Relaxed structures from a DFT study of interstitial Li at the intrinsic stacking fault on (111) in AlAs (F-43m)

They can include metastable forms and reference structures, such as a clean host or a free molecule. Learned potentials proposed many of the starting structures, and made any amorphous part.

A guest at one site (Al96As96Li, charge +1), relaxed in r2SCAN:
193
Lattice="12.0466 -6.9551 0 0 13.9102 0 0 0 26.2534" pbc="T T T"
As 6.024 -3.478 2.444
As 10.038 -3.478 2.445
As -0.001 0 2.445
As 4.016 0 2.447
As 8.031 -0.001 2.444
As 2.007 3.477 2.445
As 6.021 3.477 2.444
As 10.039 3.479 2.444
As -0.001 6.956 2.447
As 4.014 6.954 2.444
As 8.03 6.955 2.447
As 2.007 10.434 2.444
Al 8.031 -4.637 3.261
Al 2.007 -1.158 3.26
Al 6.024 -1.16 3.26
Al 10.039 -1.16 3.261
Al -0.001 2.318 3.26
Al 4.014 2.318 3.26
Al 8.031 2.318 3.254
Al 2.007 5.795 3.261
Al 6.021 5.795 3.26
Al 10.038 5.797 3.261
Al -0.001 9.275 3.26
Al 4.015 9.274 3.254
As 8.031 -4.637 5.723
As 2.007 -1.158 5.723
As 6.026 -1.161 5.722
As 10.039 -1.159 5.723
As -0.001 2.318 5.724
As 4.015 2.318 5.723
As 8.031 2.318 5.714
As 2.007 5.796 5.723
As 6.02 5.794 5.722
As 10.038 5.797 5.723
As -0.001 9.277 5.722
As 4.015 9.273 5.714
Al 10.039 -5.796 6.536
Al 8.034 -2.32 6.538
Al 2.007 1.159 6.535
Al 6.026 1.159 6.529
Al 10.037 1.162 6.529
Al 0 4.637 6.536
Al 4.012 4.635 6.538
Al 8.029 4.635 6.529
Al 2.008 8.117 6.529
Al 6.02 8.114 6.528
Al 0 11.595 6.538
Al 4.017 11.59 6.528
As 10.037 -5.796 9.004
As 8.035 -2.321 9.005
As 2.008 1.159 9.003
As 6.029 1.16 8.99
As 10.034 1.165 8.99
As -0.001 4.638 9.003
As 4.011 4.634 9.005
As 8.028 4.631 8.99
As 2.011 8.12 8.99
As 6.016 8.115 8.99
As -0.001 11.597 9.005
As 4.017 11.586 8.99
Al 10.043 -3.48 9.823
Al 0 0.005 9.823
Al 4.025 -0.006 9.793
Al 8.034 0 9.816
Al 2.003 3.476 9.823
Al 6.021 3.475 9.816
Al 10.037 3.481 9.816
Al 8.021 6.95 9.793
Al -0.001 6.966 9.793
Al 4.012 6.955 9.816
Al 2.008 10.435 9.816
Al 6.025 10.43 9.816
As 10.053 -3.486 12.312
As -0.001 0.017 12.312
As 4.071 -0.032 12.264
As 8.041 -0.005 12.288
As 1.993 3.469 12.312
As 6.013 3.47 12.288
As 10.037 3.49 12.288
As 7.974 6.923 12.265
As -0.001 7.02 12.265
As 4.003 6.95 12.288
As 2.009 10.444 12.287
As 6.032 10.425 12.287
Al 8.031 -2.319 13.123
Al 2.095 1.108 13.067
Al 6.044 1.16 13.119
Al 10.026 1.178 13.119
Al 4.014 4.636 13.123
Al 8.02 4.617 13.119
Al -0.001 4.738 13.068
Al 2.018 8.132 13.119
Al 6 8.115 13.119
Al 9.95 8.064 13.067
Al -0.001 11.592 13.123
Al 4.025 11.572 13.119
Li 12.045 -4.638 14.435
As 8.017 -2.311 15.587
As 2.014 1.155 15.578
As 6.023 1.164 15.584
As 10.033 1.157 15.584
As -0.001 4.645 15.578
As 4.028 4.644 15.587
As 8.035 4.633 15.584
As 2.012 8.112 15.584
As 6.022 8.119 15.584
As 10.031 8.11 15.578
As -0.001 11.577 15.587
As 4.01 11.588 15.584
Al 10.005 -3.459 16.434
Al 4.04 -0.015 16.418
Al 8.027 0.004 16.418
Al 2.04 3.497 16.434
Al 6.028 3.478 16.418
Al 10.036 3.472 16.418
Al 8.005 6.941 16.418
Al -0.001 6.984 16.418
Al 4.018 6.959 16.418
Al 2.009 10.427 16.418
Al 6.017 10.434 16.418
Al 0 13.872 16.435
As 6.02 -3.477 18.869
As 10.038 -3.478 18.877
As -0.001 -0.001 18.877
As 4.011 0.002 18.866
As 8.028 0.001 18.869
As 2.007 3.477 18.877
As 6.025 3.478 18.869
As 10.038 3.474 18.869
As -0.001 6.95 18.866
As 4.017 6.957 18.869
As 8.034 6.957 18.866
As 2.007 10.43 18.869
Al 6.022 -1.159 19.691
Al 10.034 -1.155 19.693
Al -0.001 2.318 19.696
Al 4.021 2.319 19.693
Al 8.03 2.318 19.695
Al 2.011 5.8 19.693
Al 6.023 5.796 19.691
Al 10.036 5.79 19.693
Al -0.001 9.272 19.691
Al 4.015 9.273 19.695
Al 8.025 9.274 19.694
Al 2.009 12.745 19.693
As 8.03 -4.637 22.146
As 2.007 -1.16 22.146
As 6.021 -1.158 22.144
As 10.038 -1.159 22.146
As -0.001 2.318 22.147
As 4.015 2.318 22.146
As 8.03 2.318 22.148
As 2.007 5.796 22.146
As 6.024 5.797 22.144
As 10.038 5.796 22.146
As -0.001 9.271 22.144
As 4.015 9.273 22.148
Al 4.015 -2.319 22.967
Al 8.029 -2.318 22.964
Al 2.008 1.158 22.967
Al 6.023 1.159 22.967
Al 10.038 1.159 22.967
Al -0.001 4.638 22.967
Al 4.016 4.637 22.964
Al 8.03 4.636 22.967
Al 2.007 8.114 22.967
Al 6.022 8.114 22.967
Al 10.037 8.114 22.967
Al -0.001 11.59 22.964
As 10.038 -5.796 25.422
As 4.015 -2.318 25.423
As 8.031 -2.319 25.42
As 2.007 1.159 25.422
As 6.022 1.159 25.423
As 10.039 1.159 25.423
As -0.001 4.637 25.422
As 4.015 4.636 25.42
As 8.03 4.637 25.423
As 2.007 8.114 25.423
As 6.023 8.114 25.423
As -0.001 11.592 25.42
Al 6.023 -3.478 26.239
Al 10.038 -3.478 26.239
Al -0.001 0 26.239
Al 4.015 0 26.241
Al 8.031 -0.001 26.239
Al 2.007 3.478 26.239
Al 6.022 3.478 26.239
Al 10.039 3.478 26.239
Al -0.001 6.955 26.241
Al 4.015 6.954 26.239
Al 8.03 6.955 26.241
Al 2.007 10.433 26.239

A guest at one site (Al96As96Li, charge +1), relaxed in r2SCAN:
193
Lattice="12.0466 -6.9551 0 0 13.9102 0 0 0 26.2534" pbc="T T T"
Al 10.032 -3.477 0.001
Al 4.015 -0.055 0.033
Al 8.067 -0.021 0.011
Al 12.043 0.005 0.001
Al 1.96 3.505 0.033
Al 6.07 3.505 0.033
Al 10.045 3.478 0.001
Al 12.01 6.934 0.011
Al 4.015 6.997 0.011
Al 8.034 6.961 0.001
Al 2.005 10.427 0.001
Al 6.026 10.427 0.001
As 10.036 -3.476 2.454
As 0.002 0.001 2.458
As 4.015 -0.003 2.472
As 8.028 0.001 2.458
As 12.043 0.002 2.454
As 2.004 3.479 2.471
As 6.026 3.479 2.472
As 10.041 3.479 2.454
As 4.015 6.952 2.458
As 8.033 6.957 2.454
As 2.007 10.43 2.454
As 6.023 10.43 2.454
Al 8.031 -4.637 3.28
Al 12.037 -4.636 3.284
Al 6.027 -1.167 3.284
Al 10.039 -1.16 3.28
Al 4.015 2.318 3.283
Al 8.04 2.319 3.284
Al 2.002 5.804 3.284
Al 6.028 5.804 3.284
Al 10.038 5.795 3.28
Al -0.001 9.274 3.28
Al 4.015 9.275 3.28
Al 2.003 12.743 3.284
As 8.03 -4.637 5.733
As 12.045 -4.637 5.735
As 6.024 -1.16 5.735
As 10.037 -1.159 5.733
As 4.015 2.318 5.734
As 8.032 2.318 5.735
As 2.007 5.797 5.735
As 6.023 5.797 5.735
As 10.039 5.796 5.732
As -0.001 9.273 5.733
As 4.015 9.272 5.733
As 2.006 12.75 5.735
Al 10.037 -5.796 6.554
Al 8.032 -2.319 6.554
Al 12.045 -2.318 6.553
Al 2.006 1.159 6.553
Al 6.024 1.159 6.553
Al 10.04 1.159 6.554
Al 4.015 4.638 6.553
Al 8.032 4.637 6.553
Al 12.045 4.636 6.554
Al 2.007 8.116 6.554
Al 6.023 8.116 6.554
Al 4.015 11.591 6.553
As 10.038 -5.796 9.008
As 4.015 -2.319 9.007
As 8.031 -2.318 9.008
As 2.007 1.159 9.007
As 6.023 1.159 9.007
As 10.038 1.159 9.008
As -0.001 4.637 9.007
As 4.015 4.637 9.007
As 8.031 4.637 9.007
As 2.007 8.114 9.008
As 6.023 8.115 9.008
As -0.001 11.592 9.008
Al 6.023 -3.477 9.832
Al 10.039 -3.478 9.832
Al 0 0 9.831
Al 4.015 0 9.831
Al 8.031 0 9.831
Al 2.007 3.478 9.831
Al 6.023 3.478 9.831
Al 10.038 3.478 9.832
Al 0 6.955 9.832
Al 4.015 6.955 9.831
Al 8.031 6.955 9.832
Al 2.007 10.433 9.832
As 6.023 -3.478 12.297
As 10.039 -3.477 12.296
As 0 0 12.296
As 4.015 0 12.296
As 8.03 0 12.296
As 2.007 3.477 12.296
As 6.023 3.477 12.296
As 10.038 3.478 12.296
As -0.001 6.955 12.296
As 4.015 6.955 12.296
As 8.031 6.955 12.296
As 2.008 10.433 12.296
Al 10.039 -5.796 13.116
Al 4.015 -2.318 13.117
Al 8.031 -2.318 13.116
Al 2.007 1.159 13.117
Al 6.023 1.159 13.117
Al 10.038 1.159 13.116
Al 0 4.637 13.117
Al 4.015 4.637 13.117
Al 8.03 4.637 13.117
Al 2.007 8.114 13.116
Al 6.023 8.114 13.116
Al 0 11.592 13.116
As 10.039 -5.796 15.584
As 4.015 -2.319 15.586
As 8.031 -2.318 15.584
As 2.007 1.159 15.586
As 6.024 1.159 15.586
As 10.039 1.159 15.584
As 0 4.637 15.586
As 4.015 4.637 15.586
As 8.031 4.637 15.586
As 2.007 8.114 15.584
As 6.023 8.114 15.584
As 0 11.592 15.584
Al 6.024 -3.478 16.396
Al 10.038 -3.478 16.396
Al 4.015 0 16.394
Al 8.032 -0.001 16.396
Al 2.008 3.478 16.394
Al 6.024 3.478 16.394
Al 10.04 3.478 16.396
Al 0 6.956 16.396
Al 4.015 6.957 16.396
Al 8.031 6.956 16.396
Al 12.045 6.954 16.396
Al 2.007 10.432 16.396
As 10.036 -3.477 18.858
As 4.015 -0.006 18.862
As 8.033 -0.001 18.859
As 12.044 0.001 18.858
As 2.002 3.481 18.862
As 6.029 3.481 18.862
As 10.041 3.478 18.858
As 4.015 6.958 18.859
As 8.033 6.956 18.858
As 12.044 6.954 18.859
As 2.007 10.43 18.858
As 6.023 10.43 18.858
Al 4.015 2.318 19.63
Al 8.031 -4.637 19.674
Al 12.04 -4.639 19.667
Al 6.029 -1.163 19.667
Al 10.041 -1.16 19.674
Al 8.037 2.316 19.667
Al 2.007 5.803 19.667
Al 6.024 5.803 19.667
Al 10.037 5.795 19.674
Al 0 9.273 19.674
Al 4.015 9.276 19.674
Al 2.002 12.747 19.667
As 8.031 -4.637 22.138
As 12.03 -4.631 22.132
As 6.026 -1.177 22.132
As 10.039 -1.16 22.138
As 4.015 2.318 22.12
As 8.048 2.325 22.132
As 1.994 5.807 22.132
As 6.037 5.807 22.132
As 10.038 5.796 22.138
As 0 9.273 22.138
As 4.015 9.274 22.138
As 2.005 12.733 22.132
Al 1.96 1.131 22.923
Al 6.071 1.132 22.923
Al 4.015 4.692 22.923
Al 8.039 -2.324 22.959
Al 12.043 -2.316 22.959
Al 10.048 1.154 22.959
Al 8.035 4.639 22.959
Al 12.038 4.631 22.959
Al 2.007 8.124 22.959
Al 6.024 8.124 22.959
Al 10.03 8.11 22.959
Al 4.015 11.587 22.959
Li 4.015 2.318 24.601
As 10.037 -5.79 25.419
As 8.026 -2.322 25.419
As 12.029 -2.309 25.419
As 1.989 1.149 25.43
As 6.041 1.149 25.43
As 10.04 1.165 25.419
As 8.048 4.647 25.419
As 4.015 4.658 25.43
As 2.002 8.112 25.419
As 6.029 8.112 25.419
As 0.004 11.588 25.419
As 4.015 11.572 25.419

A guest at one site (Al96As96Li, charge +1), relaxed in r2SCAN:
193
Lattice="12.0466 -6.9551 0 0 13.9102 0 0 0 26.2534" pbc="T T T"
Al 10.043 -3.48 -0.002
Al 10.034 3.475 -0.001
Al 0 6.955 -0.001
Al 4.015 6.96 -0.001
Al 8.031 6.955 -0.001
Al 4.015 0 0.143
As 0 0.003 2.446
As 8.03 0.003 2.446
As 2.005 3.475 2.446
As 6.025 3.475 2.446
As 2.01 10.432 2.446
As 6.02 10.432 2.446
As 10.038 -3.477 2.451
As 4.015 0 2.546
As 10.039 3.478 2.451
As -0.001 6.955 2.451
As 4.015 6.954 2.451
As 8.03 6.955 2.451
Al 8.031 -4.637 3.272
Al 12.044 -4.636 3.275
Al 6.047 -1.174 3.295
Al 10.039 -1.159 3.272
Al 4.015 2.347 3.295
Al 8.032 2.319 3.275
Al 2.007 5.796 3.272
Al 6.023 5.796 3.272
Al 10.038 5.796 3.272
Al -0.001 9.273 3.272
Al 4.015 9.271 3.275
Al 1.982 12.737 3.295
As 8.03 -4.637 5.727
As 12.045 -4.636 5.729
As 6.027 -1.162 5.743
As 10.037 -1.159 5.727
As 4.015 2.324 5.743
As 8.031 2.319 5.729
As 2.007 5.795 5.727
As 6.023 5.795 5.727
As 10.039 5.796 5.727
As 0 9.274 5.727
As 4.015 9.272 5.728
As 2.002 12.748 5.743
Al 10.037 -5.796 6.547
Al 10.039 1.159 6.547
Al -0.001 4.638 6.547
Al 8.031 4.638 6.547
Al 2.006 8.113 6.547
Al 6.023 8.113 6.547
Al 8.036 -2.322 6.555
Al 2.004 1.161 6.552
Al 6.026 1.161 6.552
Al 4.015 4.643 6.555
Al 12.04 4.633 6.555
Al 4.015 11.588 6.552
As 10.038 -5.796 9.003
As 4.015 -2.319 9.006
As 8.033 -2.32 9.009
As 2.007 1.159 9.006
As 6.023 1.159 9.006
As 10.039 1.159 9.003
As -0.001 4.637 9.003
As 4.015 4.639 9.009
As 8.031 4.637 9.003
As 12.044 4.635 9.009
As 2.007 8.114 9.003
As 6.023 8.114 9.003
Al 12.045 -6.955 9.828
Al 6.023 -3.479 9.828
Al 10.04 -3.479 9.83
Al 4.015 0 9.828
Al 8.032 0 9.828
Al 2.007 3.478 9.828
Al 6.024 3.478 9.828
Al 10.036 3.476 9.83
Al 0 6.955 9.828
Al 4.015 6.957 9.83
Al 8.031 6.955 9.828
Al 2.007 10.431 9.828
As 6.023 -3.479 12.294
As 10.04 -3.479 12.296
As -0.001 0 12.294
As 4.015 0 12.294
As 8.031 0 12.294
As 2.007 3.477 12.294
As 6.024 3.477 12.294
As 10.037 3.476 12.297
As 0 6.955 12.295
As 4.015 6.956 12.297
As 8.031 6.955 12.295
As 2.008 10.432 12.294
Al 4.015 -2.319 13.113
Al 8.03 -2.318 13.112
Al 2.007 1.159 13.113
Al 6.023 1.159 13.114
Al 10.038 1.158 13.116
Al 0 4.637 13.116
Al 4.015 4.636 13.112
Al 8.03 4.637 13.116
Al 2.007 8.115 13.116
Al 6.024 8.114 13.116
Al 10.039 8.113 13.116
Al 0 11.592 13.112
As 10.04 -5.797 15.586
As 4.015 -2.319 15.583
As 8.029 -2.318 15.58
As 2.007 1.159 15.583
As 6.024 1.159 15.583
As 10.038 1.158 15.586
As 0.001 4.636 15.586
As 4.015 4.634 15.58
As 8.03 4.636 15.586
As 2.007 8.115 15.586
As 6.024 8.115 15.586
As 0.002 11.593 15.58
Al 6.024 -3.476 16.396
Al 10.036 -3.476 16.389
Al 0.002 -0.002 16.396
Al 4.016 0 16.388
Al 8.029 -0.002 16.396
Al 2.01 3.476 16.396
Al 6.021 3.476 16.396
Al 10.042 3.479 16.389
Al 0 6.955 16.397
Al 4.016 6.951 16.389
Al 8.031 6.955 16.397
Al 2.007 10.435 16.396
As 6.024 -3.474 18.862
As 10.029 -3.472 18.851
As 0.003 -0.003 18.862
As 4.015 0 18.854
As 8.028 -0.003 18.862
As 2.011 3.476 18.862
As 6.02 3.476 18.862
As 10.049 3.483 18.851
As 4.015 6.943 18.851
As 0 6.955 18.861
As 8.031 6.955 18.861
As 2.007 10.436 18.862
Al 12.037 -4.632 19.642
Al 8.04 2.323 19.642
Al 4.016 9.263 19.642
Al 2.015 -1.155 19.674
Al 6.016 -1.155 19.673
Al 10.039 -1.157 19.674
Al 4.016 2.31 19.674
Al 2.006 5.795 19.674
Al 6.025 5.795 19.674
Al 10.038 5.798 19.674
Al 0.002 9.272 19.674
Al 8.029 9.272 19.674
As 11.97 -4.593 22.107
As 10.025 -1.15 22.137
As 8.107 2.362 22.107
As 2.006 5.779 22.137
As 6.025 5.779 22.137
As 10.052 5.805 22.137
As 4.015 9.185 22.107
As 0.015 9.28 22.137
As 8.016 9.28 22.137
As 2.027 -1.148 22.156
As 6.003 -1.148 22.155
As 4.015 2.295 22.156
Al 1.885 1.23 22.913
Al 6.145 1.229 22.913
Al 4.016 11.45 22.913
Al 8.028 -2.317 22.973
Al 12.032 -2.293 22.97
Al 10.068 1.158 22.97
Al 4.015 4.633 22.973
Al 8.045 4.663 22.97
Al 1.992 8.089 22.97
Al 6.039 8.089 22.97
Al 10.009 8.113 22.97
Al 0.003 11.593 22.973
Li 4.015 -0.001 23.786
As 10.041 -5.797 25.425
As 4.015 -2.298 25.407
As 8.036 -2.322 25.425
As 2.025 1.148 25.407
As 6.005 1.149 25.408
As 10.035 1.158 25.424
As 0.002 4.634 25.424
As 4.015 4.642 25.425
As 8.028 4.634 25.424
As 12.041 4.633 25.425
As 2.008 8.117 25.424
As 6.022 8.117 25.424
Al 6.031 -3.474 26.244
Al 8.032 -0.009 26.244
Al 2.014 3.482 26.244
Al 6.016 3.482 26.244
Al 12.045 6.946 26.244
Al 1.999 10.436 26.244

A guest at one site (Al96As96Li, charge +1), relaxed in r2SCAN:
193
Lattice="12.0466 -6.9551 0 0 13.9102 0 0 0 26.2534" pbc="T T T"
Al 0.003 0.002 -0.002
Al 8.028 0.002 -0.002
Al 4.015 6.951 -0.002
Li 4.015 2.318 0.811
As 6.022 -3.475 2.449
As 10.042 -3.478 2.449
As 4.015 0.02 2.432
As 8.036 -0.003 2.449
As 2.025 3.467 2.432
As 6.005 3.467 2.432
As 10.035 3.477 2.449
As 0.002 6.953 2.449
As 4.015 6.961 2.449
As 8.029 6.953 2.449
As 12.041 6.952 2.449
As 2.008 10.436 2.449
Al 8.031 -4.637 3.277
Al 2 -1.156 3.269
Al 6.031 -1.156 3.269
Al 10.043 -1.162 3.277
Al -0.001 2.31 3.269
Al 8.032 2.31 3.269
Al 2.014 5.801 3.269
Al 6.016 5.801 3.269
Al 10.034 5.793 3.277
Al 0 9.273 3.277
Al 4.015 9.279 3.277
Al 4.015 2.318 3.421
As 8.031 -4.637 5.729
As 2.01 -1.16 5.724
As 6.02 -1.16 5.724
As 10.038 -1.159 5.729
As 0 2.321 5.724
As 8.03 2.321 5.724
As 2.005 5.794 5.724
As 6.025 5.794 5.724
As 10.039 5.796 5.729
As 0 9.273 5.729
As 4.015 9.273 5.729
As 4.015 2.318 5.824
Al 10.038 -5.796 6.549
Al 8.031 -2.319 6.549
Al 10.039 1.159 6.549
Al 2.007 8.115 6.549
Al 6.023 8.115 6.549
Al 0 11.591 6.549
Al 12.044 -2.317 6.553
Al 1.983 1.145 6.572
Al 6.048 1.145 6.572
Al 8.033 4.638 6.553
Al 4.015 4.665 6.573
Al 4.015 11.59 6.553
As 10.039 -5.796 9.003
As 4.015 -2.319 9.005
As 8.03 -2.318 9.003
As 2.003 1.157 9.02
As 6.028 1.157 9.02
As 10.038 1.159 9.003
As -0.001 4.637 9.005
As 4.015 4.642 9.02
As 8.032 4.637 9.005
As 2.008 8.113 9.003
As 6.023 8.114 9.004
As 0 11.592 9.004
Al 6.024 -3.478 9.831
Al 10.038 -3.478 9.831
Al 4.015 -0.004 9.836
Al 8.036 -0.003 9.839
Al 2.004 3.479 9.836
Al 6.026 3.479 9.836
Al 10.04 3.477 9.831
Al 0 6.956 9.831
Al 4.015 6.961 9.839
Al 8.031 6.956 9.831
Al 12.041 6.952 9.839
Al 2.007 10.432 9.831
As 6.023 -3.478 12.295
As 10.038 -3.478 12.295
As 4.015 -0.001 12.298
As 8.033 -0.001 12.3
As 2.007 3.478 12.298
As 6.024 3.478 12.298
As 10.038 3.477 12.295
As 0 6.955 12.295
As 4.015 6.957 12.3
As 8.031 6.955 12.295
As 12.044 6.954 12.3
As 2.007 10.433 12.295
Al 10.037 -5.796 13.12
Al 8.031 -2.32 13.12
Al 12.045 -2.318 13.119
Al 2.007 1.159 13.119
Al 6.023 1.159 13.119
Al 10.04 1.159 13.12
Al 4.015 4.637 13.119
Al 8.032 4.637 13.119
Al 2.006 8.115 13.12
Al 6.024 8.115 13.12
Al -0.001 11.59 13.12
Al 4.015 11.59 13.119
As 10.038 -5.796 15.587
As 4.015 -2.319 15.586
As 8.031 -2.319 15.587
As 2.008 1.159 15.585
As 6.023 1.159 15.585
As 10.04 1.159 15.587
As -0.001 4.637 15.586
As 4.015 4.636 15.585
As 8.032 4.637 15.586
As 2.007 8.115 15.587
As 6.024 8.115 15.587
As -0.001 11.591 15.586
Al 6.024 -3.477 16.401
Al 10.039 -3.478 16.401
Al 0 0 16.396
Al 4.015 -0.001 16.398
Al 8.03 0 16.396
Al 2.007 3.478 16.398
Al 6.024 3.478 16.398
Al 10.038 3.477 16.401
Al 0.001 6.955 16.401
Al 4.015 6.954 16.396
Al 8.03 6.955 16.401
Al 2.007 10.433 16.401
As 6.023 -3.476 18.863
As 10.04 -3.479 18.863
As 0.002 0.001 18.857
As 4.015 -0.001 18.86
As 8.029 0.001 18.857
As 2.007 3.478 18.86
As 6.023 3.478 18.86
As 10.038 3.477 18.863
As 0.001 6.955 18.863
As 4.015 6.953 18.857
As 8.03 6.955 18.863
As 2.007 10.434 18.863
Al 8.031 -4.637 19.674
Al 2.007 -1.157 19.673
Al 6.024 -1.157 19.673
Al 10.036 -1.158 19.667
Al 0.002 2.317 19.673
Al 4.015 2.318 19.666
Al 8.029 2.317 19.673
Al 2.01 5.795 19.673
Al 6.021 5.795 19.673
Al 10.042 5.798 19.667
Al 0 9.273 19.674
Al 4.015 9.27 19.667
As 8.031 -4.637 22.138
As 2.007 -1.155 22.14
As 6.024 -1.155 22.14
As 10.028 -1.153 22.129
As 0.003 2.316 22.14
As 4.015 2.318 22.132
As 8.028 2.316 22.14
As 2.011 5.794 22.14
As 6.019 5.794 22.14
As 10.049 5.802 22.129
As 0 9.273 22.138
As 4.015 9.262 22.129
Al 12.037 -2.313 22.92
Al 8.04 4.642 22.92
Al 4.015 11.581 22.92
Al 10.038 -5.794 22.952
Al 8.029 -2.32 22.952
Al 2.015 1.163 22.952
Al 6.016 1.163 22.952
Al 10.039 1.162 22.952
Al 4.015 4.628 22.952
Al 2.005 8.113 22.952
Al 6.026 8.113 22.952
Al 0.002 11.59 22.952
As 10.052 -5.786 25.415
As 8.016 -2.311 25.415
As 11.97 -2.274 25.385
As 2.027 1.171 25.434
As 6.003 1.171 25.433
As 10.025 1.169 25.415
As 4.015 4.614 25.433
As 8.107 4.681 25.385
As 2.006 8.097 25.415
As 6.025 8.097 25.415
As 4.015 11.503 25.384
As 0.015 11.599 25.415
Al 10.009 -3.478 26.248
Al 4.015 -0.142 26.191
Al 12.032 0.026 26.248
Al 1.885 3.548 26.191
Al 6.146 3.548 26.191
Al 10.069 3.477 26.248
Al 8.045 6.981 26.248
Al 1.992 10.407 26.248
Al 6.039 10.407 26.248

A guest at one site (Al96As96Li, charge +1), relaxed in r2SCAN:
193
Lattice="12.0466 -6.9551 0 0 13.9102 0 0 0 26.2534" pbc="T T T"
Li 2.007 1.159 1.624
As 10.021 -3.468 2.442
As 8.032 0.006 2.443
As 12.04 -0.002 2.443
As 6.04 3.488 2.442
As 10.043 3.474 2.443
As 4.021 6.953 2.443
As 8.029 6.961 2.443
As 2.007 10.413 2.442
As 6.018 10.429 2.443
As 4.033 -0.01 2.453
As 2.007 3.499 2.454
As 12.028 6.945 2.454
Al 11.999 -4.609 3.309
Al 6.059 -1.18 3.288
Al 10.034 -1.154 3.278
Al 4.062 2.346 3.31
Al 8.037 2.319 3.278
Al 12.043 2.313 3.278
Al 2.007 5.838 3.288
Al 6.027 5.801 3.278
Al 10.002 5.775 3.287
Al 4.018 9.267 3.278
Al 8.024 9.274 3.278
Al 2.008 12.697 3.31
As 8.028 -4.635 5.731
As 12.043 -4.635 5.748
As 6.02 -1.158 5.734
As 10.036 -1.157 5.731
As 4.018 2.32 5.748
As 8.033 2.32 5.731
As 2.007 5.793 5.734
As 6.025 5.798 5.731
As 10.041 5.798 5.734
As -0.001 9.27 5.731
As 4.015 9.271 5.731
As 2.007 12.748 5.748
Al 8.031 -2.319 6.556
Al 12.041 -2.311 6.56
Al 2.007 1.159 6.56
Al 6.032 1.16 6.56
Al 10.038 1.159 6.557
Al 4.02 4.645 6.56
Al 8.03 4.637 6.556
Al 12.042 4.629 6.56
Al 2.007 8.116 6.556
Al 6.023 8.115 6.557
Al 10.029 8.115 6.56
Al 4.019 11.584 6.56
As 10.037 -5.796 9.01
As 4.016 -2.319 9.01
As 8.03 -2.318 9.008
As 2.007 1.159 9.01
As 6.024 1.159 9.01
As 10.038 1.159 9.009
As -0.001 4.638 9.011
As 4.015 4.638 9.011
As 8.031 4.638 9.008
As 12.045 4.636 9.01
As 2.007 8.114 9.008
As 6.023 8.115 9.009
Al 12.045 -6.955 9.836
Al 6.024 -3.478 9.837
Al 10.037 -3.477 9.835
Al 4.016 0 9.836
Al 8.032 0 9.837
Al 2.007 3.479 9.836
Al 6.024 3.479 9.836
Al 10.037 3.477 9.837
Al -0.001 6.957 9.837
Al 4.015 6.957 9.837
Al 8.029 6.955 9.837
Al 2.007 10.432 9.835
As 6.023 -3.477 12.298
As 10.038 -3.477 12.297
As -0.001 0 12.297
As 4.015 0 12.297
As 8.03 0 12.298
As 2.007 3.478 12.298
As 6.023 3.478 12.297
As 10.038 3.478 12.298
As -0.001 6.956 12.298
As 4.015 6.956 12.299
As 8.03 6.955 12.298
As 2.007 10.433 12.297
Al 10.038 -5.796 13.121
Al 4.015 -2.318 13.121
Al 8.03 -2.318 13.122
Al 2.007 1.159 13.121
Al 6.022 1.16 13.121
Al 10.038 1.159 13.122
Al -0.001 4.637 13.121
Al 4.015 4.637 13.121
Al 8.03 4.637 13.122
Al 2.007 8.115 13.122
Al 6.022 8.114 13.122
Al -0.001 11.592 13.121
As 10.038 -5.796 15.586
As 4.015 -2.318 15.586
As 8.031 -2.318 15.587
As 2.007 1.159 15.587
As 6.022 1.159 15.586
As 10.038 1.159 15.586
As -0.001 4.637 15.586
As 4.015 4.637 15.586
As 8.03 4.637 15.587
As 2.007 8.115 15.587
As 6.023 8.115 15.586
As -0.001 11.592 15.586
Al 6.023 -3.477 16.4
Al 10.039 -3.478 16.4
Al -0.001 0 16.4
Al 4.015 0 16.4
Al 8.03 0 16.4
Al 2.007 3.478 16.4
Al 6.022 3.478 16.401
Al 10.038 3.478 16.4
Al -0.001 6.955 16.4
Al 4.015 6.955 16.4
Al 8.03 6.955 16.4
Al 2.007 10.433 16.4
As 12.045 -6.955 18.861
As 6.022 -3.478 18.86
As 10.038 -3.477 18.861
As 4.015 0 18.861
As 8.03 0 18.86
As 2.007 3.478 18.861
As 6.023 3.478 18.861
As 10.038 3.478 18.86
As -0.001 6.955 18.86
As 4.015 6.955 18.86
As 8.03 6.955 18.86
As 2.007 10.432 18.861
Al 8.03 -4.637 19.672
Al 2.007 -1.159 19.67
Al 6.024 -1.16 19.672
Al 10.038 -1.158 19.672
Al -0.001 2.319 19.67
Al 4.015 2.319 19.671
Al 8.031 2.318 19.672
Al 12.045 2.318 19.672
Al 2.007 5.797 19.672
Al 6.023 5.797 19.672
Al 10.037 5.795 19.672
Al 4.015 9.273 19.672
As 8.028 -4.636 22.135
As 12.04 -4.633 22.138
As 6.025 -1.16 22.135
As 10.036 -1.158 22.135
As 4.02 2.322 22.138
As 8.033 2.319 22.135
As 2.007 5.799 22.135
As 6.024 5.797 22.135
As 10.036 5.795 22.135
As -0.001 9.271 22.135
As 4.015 9.271 22.135
As 2.007 12.745 22.138
Al 12.045 -2.311 22.944
Al 2.007 1.159 22.907
Al 6.029 1.157 22.944
Al 4.016 4.644 22.944
Al 12.041 4.632 22.944
Al 10.032 8.112 22.944
Al 4.02 11.588 22.944
Al 8.032 -2.319 22.95
Al 10.038 1.159 22.951
Al 8.029 4.636 22.95
Al 2.007 8.117 22.951
Al 6.023 8.114 22.951
As 8.031 -2.319 25.414
As 12.032 -2.307 25.409
As 2.007 1.159 25.396
As 6.04 1.166 25.409
As 10.038 1.159 25.415
As 4.029 4.648 25.409
As 8.03 4.637 25.415
As 12.043 4.619 25.409
As 2.007 8.115 25.415
As 6.023 8.114 25.415
As 10.021 8.121 25.409
As 4.018 11.574 25.409
Al 6.031 -3.483 26.236
Al 10.034 -3.475 26.236
Al 4.063 -0.028 26.199
Al 8.039 -0.005 26.236
Al 2.007 3.533 26.2
Al 6.027 3.48 26.236
Al 10.03 3.472 26.236
Al 11.999 6.928 26.199
Al -0.001 6.965 26.235
Al 4.015 6.965 26.236
Al 8.022 6.951 26.236
Al 2.007 10.428 26.236
